Relaxed surfaces of YZn2 (Fd-3m)

Miller indices refer to the conventional cell with roughly a = 7.7 Å. A slab's termination, or an adsorbate's site, needn't be the most stable one. Unless it was free, the lattice is the bulk crystal's, which may come from another functional.

A (311) slab (16 Y and 32 Zn atoms), relaxed in RPBE:
48
Lattice="5.5439 0 0 0 18.387 0 0 0 24.7557" pbc="T T F"
Zn 4.158 3.608 8.019
Y 4.158 17.152 8.519
Y 1.386 7.967 8.611
Zn 4.158 6.158 8.814
Zn 1.386 15.351 8.807
Zn 0.014 1.593 8.945
Zn 2.758 1.593 8.945
Zn 0 10.814 9.041
Zn 2.772 10.814 9.041
Y 1.386 4.502 9.052
Y 4.158 13.739 9.084
Zn 4.158 8.699 9.937
Zn 1.386 17.947 9.957
Y 1.386 12.936 10.904
Y 4.158 3.74 11.011
Zn 0.021 6.642 11.115
Zn 2.751 6.642 11.115
Zn 2.786 15.875 11.114
Zn 5.53 15.875 11.114
Zn 1.386 2.117 11.28
Zn 4.158 11.349 11.291
Y 4.158 0.326 11.473
Y 1.386 9.619 11.583
Zn 1.386 4.578 12.39
Zn 4.158 13.809 12.366
Y 4.158 8.768 13.173
Y 1.386 18.061 13.283
Zn 1.386 7.038 13.465
Zn 4.158 16.27 13.476
Zn 0.014 2.512 13.642
Zn 2.758 2.512 13.642
Zn 2.792 11.745 13.641
Zn 5.523 11.745 13.641
Y 1.386 14.647 13.745
Y 4.158 5.451 13.852
Zn 4.158 0.44 14.798
Zn 1.386 9.688 14.818
Y 1.386 4.648 15.672
Zn 0 7.573 15.715
Zn 2.772 7.573 15.715
Y 4.158 13.885 15.704
Zn 2.786 16.794 15.811
Zn 5.53 16.794 15.811
Zn 4.158 3.036 15.949
Zn 1.386 12.229 15.942
Y 4.158 10.42 16.145
Y 1.386 1.235 16.237
Zn 1.386 14.779 16.737

A (311) slab with H added as an adsorbate (1 H, 16 Y and 32 Zn atoms), relaxed in RPBE with the first 33 atoms held:
49
Lattice="5.5439 0 0 0 18.387 0 0 0 24.7557" pbc="T T F"
Zn 4.158 3.608 6.769
Y 4.158 17.152 7.269
Y 1.386 7.967 7.361
Zn 4.158 6.158 7.564
Zn 1.386 15.351 7.557
Zn 0.014 1.593 7.695
Zn 2.758 1.593 7.695
Y 1.386 4.502 7.802
Zn 0 10.814 7.791
Zn 2.772 10.814 7.791
Y 4.158 13.739 7.834
Zn 4.158 8.699 8.687
Zn 1.386 17.947 8.707
Y 1.386 12.936 9.654
Y 4.158 3.74 9.761
Zn 0.021 6.642 9.865
Zn 2.751 6.642 9.865
Zn 2.786 15.875 9.864
Zn 5.53 15.875 9.864
Zn 1.386 2.117 10.03
Zn 4.158 11.349 10.041
Y 4.158 0.326 10.223
Y 1.386 9.619 10.333
Zn 1.386 4.578 11.14
Zn 4.158 13.809 11.116
Y 4.158 8.768 11.923
Y 1.386 18.061 12.033
Zn 1.386 7.038 12.215
Zn 4.158 16.27 12.226
Zn 0.014 2.512 12.392
Zn 2.758 2.512 12.392
Zn 2.792 11.745 12.391
Zn 5.523 11.745 12.391
Y 1.386 14.646 12.493
Y 4.158 5.438 12.608
Zn 4.158 0.45 13.61
Zn 1.386 9.686 13.566
Zn 0.004 7.57 14.464
Zn 2.768 7.57 14.464
Y 4.158 13.865 14.452
Zn 4.158 3.037 14.582
Y 1.386 4.659 14.583
Zn 2.781 16.786 14.564
Zn 5.535 16.786 14.564
Zn 1.386 12.217 14.683
Y 4.158 10.407 14.888
Y 1.386 1.303 15.003
Zn 1.386 14.759 15.495
H 1.386 3.123 16.107

A (311) slab with H added as an adsorbate (1 H, 16 Y and 32 Zn atoms), relaxed in RPBE with the first 33 atoms held:
49
Lattice="5.5439 0 0 0 18.387 0 0 0 24.7557" pbc="T T F"
Zn 4.158 3.608 6.769
Y 4.158 17.152 7.269
Y 1.386 7.967 7.361
Zn 4.158 6.158 7.564
Zn 1.386 15.351 7.557
Zn 0.014 1.593 7.695
Zn 2.758 1.593 7.695
Y 1.386 4.502 7.802
Zn 0 10.814 7.791
Zn 2.772 10.814 7.791
Y 4.158 13.739 7.834
Zn 4.158 8.699 8.687
Zn 1.386 17.947 8.707
Y 1.386 12.936 9.654
Y 4.158 3.74 9.761
Zn 0.021 6.642 9.865
Zn 2.751 6.642 9.865
Zn 2.786 15.875 9.864
Zn 5.53 15.875 9.864
Zn 1.386 2.117 10.03
Zn 4.158 11.349 10.041
Y 4.158 0.326 10.223
Y 1.386 9.619 10.333
Zn 1.386 4.578 11.14
Zn 4.158 13.809 11.116
Y 4.158 8.768 11.923
Y 1.386 18.061 12.033
Zn 1.386 7.038 12.215
Zn 4.158 16.27 12.226
Zn 0.014 2.512 12.392
Zn 2.758 2.512 12.392
Zn 2.792 11.745 12.391
Zn 5.523 11.745 12.391
Y 1.393 14.638 12.497
Y 4.157 5.454 12.702
Zn 4.159 0.409 13.54
Zn 1.404 9.685 13.543
Y 1.373 4.59 14.441
Zn 0.074 7.599 14.47
Zn 2.811 7.578 14.504
Y 4.167 13.858 14.453
Zn 2.784 16.767 14.559
Zn 5.538 16.769 14.557
Zn 4.16 2.923 14.706
H 3.186 5.759 14.654
Zn 1.392 12.205 14.697
Y 4.166 10.389 14.883
Y 1.393 1.193 14.999
Zn 1.393 14.75 15.496

A (311) slab with OH added as an adsorbate (1 H, 1 O, 16 Y and 32 Zn atoms), relaxed in RPBE with the first 33 atoms held:
50
Lattice="5.5439 0 0 0 18.387 0 0 0 24.7557" pbc="T T F"
Zn 4.158 3.608 6.769
Y 4.158 17.152 7.269
Y 1.386 7.967 7.361
Zn 4.158 6.158 7.564
Zn 1.386 15.351 7.557
Zn 0.014 1.593 7.695
Zn 2.758 1.593 7.695
Y 1.386 4.502 7.802
Zn 0 10.814 7.791
Zn 2.772 10.814 7.791
Y 4.158 13.739 7.834
Zn 4.158 8.699 8.687
Zn 1.386 17.947 8.707
Y 1.386 12.936 9.654
Y 4.158 3.74 9.761
Zn 0.021 6.642 9.865
Zn 2.751 6.642 9.865
Zn 2.786 15.875 9.864
Zn 5.53 15.875 9.864
Zn 1.386 2.117 10.03
Zn 4.158 11.349 10.041
Y 4.158 0.326 10.223
Y 1.386 9.619 10.333
Zn 1.386 4.578 11.14
Zn 4.158 13.809 11.116
Y 4.158 8.768 11.923
Y 1.386 18.061 12.033
Zn 1.386 7.038 12.215
Zn 4.158 16.27 12.226
Zn 0.014 2.512 12.392
Zn 2.758 2.512 12.392
Zn 2.792 11.745 12.391
Zn 5.523 11.745 12.391
Y 1.386 14.642 12.489
Y 4.163 5.44 12.617
Zn 4.165 0.456 13.619
Zn 1.388 9.69 13.566
Zn 4.134 3.059 14.5
Zn 0.009 7.574 14.473
Zn 2.773 7.581 14.471
Y 4.16 13.872 14.454
Y 1.383 4.694 14.646
Zn 0.001 16.792 14.567
Zn 2.784 16.785 14.563
Zn 1.388 12.223 14.685
Y 4.161 10.411 14.886
Y 1.394 1.306 15.038
Zn 1.388 14.765 15.495
O 1.283 3.154 16.336
H 0.541 3.256 16.957

A (311) slab with N added as an adsorbate (1 N, 16 Y and 32 Zn atoms), relaxed in RPBE with the first 33 atoms held:
49
Lattice="5.5439 0 0 0 18.387 0 0 0 24.7557" pbc="T T F"
Zn 4.158 3.608 6.769
Y 4.158 17.152 7.269
Y 1.386 7.967 7.361
Zn 4.158 6.158 7.564
Zn 1.386 15.351 7.557
Zn 0.014 1.593 7.695
Zn 2.758 1.593 7.695
Y 1.386 4.502 7.802
Zn 0 10.814 7.791
Zn 2.772 10.814 7.791
Y 4.158 13.739 7.834
Zn 4.158 8.699 8.687
Zn 1.386 17.947 8.707
Y 1.386 12.936 9.654
Y 4.158 3.74 9.761
Zn 0.021 6.642 9.865
Zn 2.751 6.642 9.865
Zn 2.786 15.875 9.864
Zn 5.53 15.875 9.864
Zn 1.386 2.117 10.03
Zn 4.158 11.349 10.041
Y 4.158 0.326 10.223
Y 1.386 9.619 10.333
Zn 1.386 4.578 11.14
Zn 4.158 13.809 11.116
Y 4.158 8.768 11.923
Y 1.386 18.061 12.033
Zn 1.386 7.038 12.215
Zn 4.158 16.27 12.226
Zn 0.014 2.512 12.392
Zn 2.758 2.512 12.392
Zn 2.792 11.745 12.391
Zn 5.523 11.745 12.391
Y 1.381 14.65 12.496
Y 4.135 5.477 12.573
Zn 4.142 0.428 13.541
Zn 1.384 9.705 13.569
Zn 2.773 7.635 14.47
Zn 5.539 7.582 14.451
Y 4.154 13.838 14.457
Zn 2.796 16.735 14.544
Zn 5.509 16.739 14.543
Y 1.399 4.647 14.626
Zn 1.39 12.222 14.692
Zn 4.173 3.075 14.764
Y 4.165 10.415 14.9
Y 1.301 1.208 15.189
Zn 1.382 14.748 15.507
N 0.432 3.058 15.593

A (311) slab with N added as an adsorbate (1 N, 16 Y and 32 Zn atoms), relaxed in RPBE with the first 33 atoms held:
49
Lattice="5.5439 0 0 0 18.387 0 0 0 24.7557" pbc="T T F"
Zn 4.158 3.608 6.769
Y 4.158 17.152 7.269
Y 1.386 7.967 7.361
Zn 4.158 6.158 7.564
Zn 1.386 15.351 7.557
Zn 0.014 1.593 7.695
Zn 2.758 1.593 7.695
Y 1.386 4.502 7.802
Zn 0 10.814 7.791
Zn 2.772 10.814 7.791
Y 4.158 13.739 7.834
Zn 4.158 8.699 8.687
Zn 1.386 17.947 8.707
Y 1.386 12.936 9.654
Y 4.158 3.74 9.761
Zn 0.021 6.642 9.865
Zn 2.751 6.642 9.865
Zn 2.786 15.875 9.864
Zn 5.53 15.875 9.864
Zn 1.386 2.117 10.03
Zn 4.158 11.349 10.041
Y 4.158 0.326 10.223
Y 1.386 9.619 10.333
Zn 1.386 4.578 11.14
Zn 4.158 13.809 11.116
Y 4.158 8.768 11.923
Y 1.386 18.061 12.033
Zn 1.386 7.038 12.215
Zn 4.158 16.27 12.226
Zn 0.014 2.512 12.392
Zn 2.758 2.512 12.392
Zn 2.792 11.745 12.391
Zn 5.523 11.745 12.391
Y 1.374 14.647 12.542
Y 4.15 5.449 12.6
Zn 4.145 0.484 13.541
Zn 1.368 9.665 13.541
Y 1.385 4.612 14.427
Zn 0.004 7.503 14.474
Zn 2.751 7.514 14.465
Zn 2.801 16.833 14.549
Zn 5.503 16.893 14.552
Zn 4.165 3.046 14.705
Y 4.147 13.842 14.678
Zn 1.479 12.246 14.8
Y 1.392 1.253 14.983
Y 4.091 10.373 15.115
Zn 1.347 14.954 15.511
N 3.295 12.191 15.689

A (311) slab with O added as an adsorbate (1 O, 16 Y and 32 Zn atoms), relaxed in RPBE with the first 33 atoms held:
49
Lattice="5.5439 0 0 0 18.387 0 0 0 24.7557" pbc="T T F"
Zn 4.158 3.608 6.769
Y 4.158 17.152 7.269
Y 1.386 7.967 7.361
Zn 4.158 6.158 7.564
Zn 1.386 15.351 7.557
Zn 0.014 1.593 7.695
Zn 2.758 1.593 7.695
Y 1.386 4.502 7.802
Zn 0 10.814 7.791
Zn 2.772 10.814 7.791
Y 4.158 13.739 7.834
Zn 4.158 8.699 8.687
Zn 1.386 17.947 8.707
Y 1.386 12.936 9.654
Y 4.158 3.74 9.761
Zn 0.021 6.642 9.865
Zn 2.751 6.642 9.865
Zn 2.786 15.875 9.864
Zn 5.53 15.875 9.864
Zn 1.386 2.117 10.03
Zn 4.158 11.349 10.041
Y 4.158 0.326 10.223
Y 1.386 9.619 10.333
Zn 1.386 4.578 11.14
Zn 4.158 13.809 11.116
Y 4.158 8.768 11.923
Y 1.386 18.061 12.033
Zn 1.386 7.038 12.215
Zn 4.158 16.27 12.226
Zn 0.014 2.512 12.392
Zn 2.758 2.512 12.392
Zn 2.792 11.745 12.391
Zn 5.523 11.745 12.391
Y 1.386 14.649 12.497
Y 4.158 5.445 12.626
Zn 4.158 0.453 13.629
Zn 1.386 9.693 13.561
Zn 4.159 3.066 14.506
Zn 0.005 7.593 14.474
Zn 2.767 7.593 14.474
Y 4.158 13.835 14.463
Zn 2.796 16.733 14.552
Zn 5.521 16.733 14.552
Zn 1.386 12.209 14.689
Y 1.386 4.635 14.758
Y 4.158 10.404 14.896
Y 1.386 1.243 15.18
Zn 1.386 14.737 15.509
O 1.392 3.066 16.075

A (311) slab with CO added as an adsorbate (1 C, 1 O, 16 Y and 32 Zn atoms), relaxed in RPBE with the first 33 atoms held:
50
Lattice="5.5439 0 0 0 18.387 0 0 0 24.7557" pbc="T T F"
Zn 4.158 3.608 6.769
Y 4.158 17.152 7.269
Y 1.386 7.967 7.361
Zn 4.158 6.158 7.564
Zn 1.386 15.351 7.557
Zn 0.014 1.593 7.695
Zn 2.758 1.593 7.695
Y 1.386 4.502 7.802
Zn 0 10.814 7.791
Zn 2.772 10.814 7.791
Y 4.158 13.739 7.834
Zn 4.158 8.699 8.687
Zn 1.386 17.947 8.707
Y 1.386 12.936 9.654
Y 4.158 3.74 9.761
Zn 0.021 6.642 9.865
Zn 2.751 6.642 9.865
Zn 2.786 15.875 9.864
Zn 5.53 15.875 9.864
Zn 1.386 2.117 10.03
Zn 4.158 11.349 10.041
Y 4.158 0.326 10.223
Y 1.386 9.619 10.333
Zn 1.386 4.578 11.14
Zn 4.158 13.809 11.116
Y 4.158 8.768 11.923
Y 1.386 18.061 12.033
Zn 1.386 7.038 12.215
Zn 4.158 16.27 12.226
Zn 0.014 2.512 12.392
Zn 2.758 2.512 12.392
Zn 2.792 11.745 12.391
Zn 5.523 11.745 12.391
Y 1.386 14.656 12.503
Y 4.197 5.479 12.567
Zn 4.148 0.437 13.556
Zn 1.388 9.713 13.571
Zn 2.779 7.603 14.443
Zn 0.011 7.616 14.451
Y 4.158 13.844 14.452
Zn 5.505 16.733 14.541
Zn 2.79 16.754 14.538
Zn 4.131 3.16 14.63
Y 1.432 4.648 14.575
Zn 1.382 12.218 14.689
Y 4.158 10.417 14.899
Y 1.343 1.149 15.171
Zn 1.386 14.748 15.501
C 2.268 3.163 16.061
O 2.35 2.216 16.903

A (311) slab with CO added as an adsorbate (1 C, 1 O, 16 Y and 32 Zn atoms), relaxed in RPBE with the first 33 atoms held:
50
Lattice="5.5439 0 0 0 18.387 0 0 0 24.7557" pbc="T T F"
Zn 4.158 3.608 6.769
Y 4.158 17.152 7.269
Y 1.386 7.967 7.361
Zn 4.158 6.158 7.564
Zn 1.386 15.351 7.557
Zn 0.014 1.593 7.695
Zn 2.758 1.593 7.695
Y 1.386 4.502 7.802
Zn 0 10.814 7.791
Zn 2.772 10.814 7.791
Y 4.158 13.739 7.834
Zn 4.158 8.699 8.687
Zn 1.386 17.947 8.707
Y 1.386 12.936 9.654
Y 4.158 3.74 9.761
Zn 0.021 6.642 9.865
Zn 2.751 6.642 9.865
Zn 2.786 15.875 9.864
Zn 5.53 15.875 9.864
Zn 1.386 2.117 10.03
Zn 4.158 11.349 10.041
Y 4.158 0.326 10.223
Y 1.386 9.619 10.333
Zn 1.386 4.578 11.14
Zn 4.158 13.809 11.116
Y 4.158 8.768 11.923
Y 1.386 18.061 12.033
Zn 1.386 7.038 12.215
Zn 4.158 16.27 12.226
Zn 0.014 2.512 12.392
Zn 2.758 2.512 12.392
Zn 2.792 11.745 12.391
Zn 5.523 11.745 12.391
Y 1.386 14.64 12.488
Y 4.159 5.359 12.838
Zn 1.401 9.741 13.55
Zn 4.172 0.428 13.595
Zn 0.009 7.679 14.428
Y 4.161 13.876 14.448
Zn 2.773 7.659 14.462
Zn 2.783 16.767 14.543
Zn 5.538 16.763 14.545
Zn 4.1 2.869 14.657
Zn 1.388 12.235 14.696
Y 1.388 4.859 14.9
Y 4.165 10.452 14.891
Y 1.398 1.197 14.972
C 4.509 5.132 15.098
Zn 1.392 14.76 15.495
O 5.109 5.082 16.242

A (311) slab (20 Y and 40 Zn atoms), relaxed in r2SCAN+rVV10:
60
Lattice="9.3501 0 0 3.1167 10.3369 0 0 0 26.8092" pbc="T T F"
Zn 5.314 5.438 8.03
Y 8.584 1.651 8.5
Y 10.169 6.791 8.491
Zn 7.678 4.736 8.799
Zn 3.054 4.647 8.902
Zn 3.878 7.356 8.888
Zn 9.333 9.874 8.872
Zn 2.247 2.118 9.006
Y 5.338 2.514 8.991
Y 6.962 7.872 8.96
Zn 4.612 9.915 8.987
Zn 10.062 4.026 9.869
Zn 11.668 9.152 9.902
Y 3.886 0.23 10.87
Y 5.5 5.396 10.882
Zn 7.768 3.272 11.048
Zn 8.571 5.897 11.045
Zn 7.003 0.734 11.073
Zn 9.334 8.434 11.068
Zn 3.163 3.266 11.168
Zn 4.724 8.453 11.162
Y 0.735 1.189 11.42
Y 2.327 6.34 11.376
Zn 7.045 7.749 12.237
Zn 5.473 2.572 12.258
Y 10.113 4.006 13.078
Y 11.672 9.157 13.072
Zn 3.113 1.878 13.416
Zn 7.781 1.873 13.406
Zn 3.896 4.464 13.405
Zn 4.679 7.05 13.393
Zn 9.361 7.054 13.403
Zn 5.454 9.632 13.405
Y 7.029 4.921 13.731
Y 8.587 10.107 13.737
Zn 0.747 1.178 14.572
Zn 2.319 6.355 14.551
Y 5.465 2.587 15.434
Y 7.057 7.738 15.389
Zn 3.068 0.474 15.647
Zn 4.628 5.661 15.641
Zn 7.808 0.493 15.741
Zn 10.139 8.194 15.736
Zn 8.571 3.03 15.764
Zn 9.373 5.655 15.761
Y 2.292 3.531 15.927
Y 3.906 8.698 15.939
Zn 7.08 4.901 16.94
Zn 8.59 10.112 16.908
Y 0.83 1.056 17.849
Y 2.454 6.414 17.818
Zn 5.545 6.809 17.804
Zn 6.297 9.349 17.822
Zn 3.914 1.571 17.921
Zn 4.738 4.281 17.907
Zn 10.925 9.39 17.937
Zn 9.464 4.191 18.011
Y 6.973 2.137 18.319
Y 8.558 7.277 18.309
Zn 2.477 3.49 18.779

A (331) slab (24 Y and 48 Zn atoms), relaxed in r2SCAN+rVV10:
72
Lattice="5.3983 0 0 0 23.5306 0 0 0 25.8086" pbc="T T F"
Zn 4.049 3.081 7.928
Y 4.049 7.909 8.011
Y 1.35 19.72 7.966
Zn 0.019 5.118 8.642
Zn 2.68 5.118 8.642
Zn 4.049 10.866 8.663
Zn 2.71 16.897 8.654
Zn 5.387 16.897 8.654
Zn 1.35 22.677 8.669
Y 1.35 2.29 9.095
Y 4.049 14.006 9.119
Y 1.35 11.827 9.322
Y 4.049 0.23 9.411
Zn 4.049 18.998 9.431
Zn 1.35 7.164 9.483
Zn 1.35 15.133 10.096
Zn 0.005 9.269 10.311
Zn 2.694 9.269 10.311
Zn 2.709 21.072 10.292
Zn 5.389 21.072 10.292
Zn 4.049 3.434 10.455
Y 1.35 18.353 10.939
Y 4.049 6.537 10.983
Zn 4.049 11.465 11.155
Zn 1.35 23.246 11.159
Y 4.049 16.372 11.349
Y 1.35 4.658 11.502
Zn 0.025 13.602 11.882
Zn 2.674 13.602 11.882
Zn 2.702 1.846 12.004
Zn 5.395 1.846 12.004
Zn 1.35 7.759 12.112
Zn 4.049 19.513 12.086
Y 1.35 10.87 12.58
Y 4.049 22.598 12.589
Zn 1.35 15.753 12.793
Zn 4.049 4.063 13.015
Y 4.049 8.945 13.229
Y 1.35 20.748 13.219
Zn 1.35 0.302 13.722
Zn 4.049 12.056 13.696
Zn 0.003 17.969 13.805
Zn 2.696 17.969 13.805
Zn 2.724 6.213 13.926
Zn 5.373 6.213 13.926
Y 4.049 15.157 14.306
Y 1.35 3.443 14.46
Zn 4.049 20.1 14.649
Zn 1.35 8.35 14.654
Y 1.35 13.279 14.826
Y 4.049 1.462 14.869
Zn 1.35 16.381 15.354
Zn 2.704 10.546 15.498
Zn 5.393 10.546 15.498
Zn 0.01 22.274 15.517
Zn 2.69 22.274 15.517
Zn 4.049 4.682 15.713
Zn 4.049 12.651 16.326
Zn 1.35 0.817 16.378
Y 1.35 19.586 16.398
Y 4.049 7.988 16.487
Y 1.35 5.809 16.69
Y 4.049 17.525 16.714
Zn 1.35 8.949 17.146
Zn 4.049 20.669 17.14
Zn 0.011 2.918 17.155
Zn 2.688 2.918 17.155
Zn 2.718 14.697 17.166
Zn 5.38 14.697 17.166
Y 4.049 0.095 17.843
Y 1.35 11.906 17.797
Zn 1.35 16.734 17.88

A (310) slab (18 Y and 36 Zn atoms), relaxed in r2SCAN+rVV10:
54
Lattice="7.6343 0 0 0 12.0709 0 0 0 26.1638" pbc="T T F"
Zn 3.898 7.114 7.993
Y 4.777 0.11 8.314
Y 6.74 6.125 8.255
Zn 5.661 9.092 8.436
Zn 5.775 3.079 8.472
Zn 3.889 4.773 8.952
Zn 7.532 10.848 9.04
Y 1.043 3.47 9.297
Y 2.702 9.576 9.275
Zn 1.921 6.498 9.433
Zn 1.887 0.446 9.486
Zn 3.807 2.405 10.036
Zn 7.621 8.43 10.044
Y 6.709 1.22 10.717
Zn 5.603 10.329 10.729
Zn 5.833 4.289 10.753
Y 4.763 7.273 10.752
Zn 0.047 6.035 11.221
Zn 3.791 0.01 11.256
Zn 1.915 1.799 11.826
Zn 1.891 7.838 11.835
Y 2.844 4.781 11.885
Y 0.975 10.814 11.922
Zn 0.057 3.606 12.454
Zn 3.762 9.656 12.462
Y 4.768 2.414 13.082
Zn 5.714 5.427 13.081
Y 6.681 8.45 13.082
Zn 5.714 11.472 13.083
Zn 0.057 1.223 13.71
Zn 3.762 7.243 13.702
Y 0.975 6.085 14.242
Y 2.844 0.047 14.279
Zn 1.915 3.029 14.338
Zn 1.891 9.062 14.329
Zn 3.791 4.818 14.908
Zn 0.047 10.864 14.943
Zn 5.833 0.54 15.411
Y 6.709 3.609 15.447
Zn 5.603 6.57 15.434
Y 4.763 9.626 15.412
Zn 3.807 2.423 16.127
Zn 7.621 8.469 16.119
Zn 1.887 4.383 16.678
Zn 1.921 10.401 16.731
Y 1.043 1.358 16.867
Y 2.702 7.323 16.889
Zn 7.532 6.051 17.124
Zn 3.889 0.055 17.212
Zn 5.775 1.75 17.692
Zn 5.661 7.808 17.728
Y 4.777 4.718 17.85
Y 6.74 10.774 17.909
Zn 3.898 9.785 18.171

A (311) slab (10 Y and 20 Zn atoms), relaxed in r2SCAN+rVV10 with the first 11 atoms held:
30
Lattice="5.3983 0 0 -2.6991 8.9521 0 0 0 25.946" pbc="T T F"
Zn -1.35 8.545 11.39
Y 4.049 3.662 12.254
Zn 1.35 2.035 12.541
Zn 0 6.511 12.541
Zn 2.699 6.511 12.541
Y 4.049 0.407 12.829
Zn 1.35 4.476 13.692
Y -1.35 8.545 14.556
Zn 0 2.441 14.843
Zn 2.699 2.441 14.843
Zn 1.35 6.917 14.843
Y 1.35 2.862 7.632
Zn 4.049 1.134 7.993
Zn -0.017 5.601 8.117
Zn 2.716 5.601 8.117
Y -1.35 8.465 8.17
Zn 4.049 3.578 9.043
Y 1.35 7.711 9.963
Zn 0.023 1.594 10.213
Zn 2.676 1.594 10.213
Zn -1.35 6.141 10.304
Y 1.35 4.416 10.543
Y -1.35 5.283 15.063
Zn 4.049 0.441 16.057
Y 1.35 4.535 16.914
Zn 4.049 2.931 17.108
Zn 0.016 7.391 17.06
Zn 2.683 7.391 17.06
Y 1.35 1.19 17.45
Zn -1.35 5.436 17.943

A (211) slab (28 Y and 56 Zn atoms), relaxed in r2SCAN+rVV10:
84
Lattice="5.3983 0 0 0 26.4461 0 0 0 26.2085" pbc="T T F"
Zn 0.063 2.088 7.804
Zn 2.636 2.088 7.804
Y 1.35 4.962 8.352
Y 1.35 8.313 8.403
Y 1.35 18.167 8.44
Zn 4.049 6.536 8.478
Zn 4.049 19.743 8.496
Y 1.35 21.523 8.462
Zn 1.35 26.354 8.512
Zn 1.35 12.982 8.709
Zn 2.733 10.94 9.302
Zn 5.364 10.94 9.302
Zn 0.008 24.197 9.334
Zn 2.691 24.197 9.334
Y 4.049 13.747 9.773
Y 4.049 0.452 9.908
Zn 4.049 8.81 9.94
Zn 1.35 15.4 9.872
Y 4.049 3.786 9.973
Zn 4.049 22.049 9.956
Zn 1.35 2.262 10.131
Y 4.049 17.099 10.094
Zn 0.013 6.619 10.737
Zn 2.686 6.619 10.737
Zn 0.023 19.848 10.755
Zn 2.676 19.848 10.755
Zn 1.35 4.451 11.538
Y 1.35 9.323 11.543
Zn 1.35 17.627 11.516
Y 1.35 25.965 11.524
Zn 4.049 11.039 11.601
Y 1.35 12.706 11.557
Y 1.35 22.61 11.621
Zn 4.049 24.273 11.626
Zn 2.713 2.208 12.348
Zn 5.385 2.208 12.348
Zn 0.003 15.404 12.257
Zn 2.696 15.404 12.257
Y 4.049 4.978 13.075
Zn 1.35 6.612 13.104
Y 4.049 8.246 13.133
Zn 4.049 13.229 13.067
Y 4.049 18.211 13.128
Zn 1.35 19.835 13.104
Y 4.049 21.458 13.08
Zn 4.049 26.44 13.141
Zn 2.713 11.015 13.861
Zn 5.385 11.015 13.861
Zn 0.003 24.265 13.952
Zn 2.696 24.265 13.952
Zn 4.049 2.185 14.607
Zn 4.049 15.396 14.582
Y 1.35 17.059 14.588
Y 1.35 0.517 14.651
Y 1.35 3.9 14.666
Zn 1.35 8.772 14.671
Y 1.35 13.705 14.685
Zn 1.35 22.042 14.693
Zn 0.013 6.604 15.471
Zn 2.686 6.604 15.471
Zn 0.023 19.821 15.453
Zn 2.676 19.821 15.453
Zn 1.35 10.962 16.077
Y 4.049 22.57 16.114
Y 4.049 9.437 16.236
Zn 4.049 4.413 16.268
Y 4.049 12.771 16.3
Zn 4.049 17.62 16.252
Zn 1.35 24.269 16.337
Y 4.049 25.923 16.435
Zn 2.733 2.283 16.906
Zn 5.364 2.283 16.906
Zn 0.008 15.473 16.875
Zn 2.691 15.473 16.875
Zn 1.35 0.241 17.499
Zn 4.049 6.687 17.731
Zn 1.35 13.315 17.696
Y 1.35 18.146 17.747
Zn 4.049 19.926 17.713
Y 1.35 4.91 17.805
Y 1.35 21.502 17.769
Y 1.35 8.261 17.856
Zn 0.063 11.135 18.404
Zn 2.636 11.135 18.404

A (310) slab (18 Y and 36 Zn atoms), relaxed in r2SCAN+rVV10 with the first 24 atoms held:
54
Lattice="7.6343 0 0 0 12.0709 0 0 0 25.5603" pbc="T T F"
Zn 3.817 2.414 10.668
Zn 0 8.45 10.668
Y 0.954 1.207 11.271
Zn 1.909 4.225 11.271
Y 2.863 7.243 11.271
Zn 1.909 10.26 11.271
Zn 3.817 0 11.875
Zn 0 6.035 11.875
Zn 5.726 1.811 12.478
Y 4.771 4.828 12.478
Zn 5.726 7.846 12.478
Y 6.68 10.864 12.478
Zn 0 3.621 13.082
Zn 3.817 9.657 13.082
Y 2.863 2.414 13.685
Zn 1.909 5.432 13.685
Y 0.954 8.45 13.685
Zn 1.909 11.467 13.685
Zn 0 1.207 14.289
Zn 3.817 7.243 14.289
Y 4.771 0 14.893
Zn 5.726 3.018 14.893
Y 6.68 6.035 14.893
Zn 5.726 9.053 14.893
Y 4.774 2.526 7.727
Y 6.678 8.561 7.727
Zn 5.699 5.516 7.875
Zn 5.753 11.551 7.875
Zn 7.615 1.214 8.421
Zn 3.836 7.249 8.421
Y 1.016 5.898 8.701
Y 2.801 11.933 8.701
Zn 1.909 2.865 8.904
Zn 1.908 8.9 8.904
Zn 3.751 4.801 9.434
Zn 0.066 10.836 9.434
Zn 5.637 0.684 10.136
Y 6.697 3.655 10.107
Zn 5.815 6.72 10.136
Y 4.754 9.691 10.107
Zn 3.839 4.849 15.528
Zn 7.613 10.885 15.528
Zn 1.897 0.716 16.124
Zn 1.92 6.751 16.124
Y 1.087 3.703 16.212
Y 2.73 9.739 16.212
Zn 3.915 2.489 16.676
Zn 7.536 8.525 16.676
Zn 5.828 4.22 17.188
Zn 5.623 10.256 17.188
Y 6.735 1.143 17.338
Y 4.716 7.179 17.338
Zn 3.866 0.129 17.604
Zn 7.585 6.164 17.604
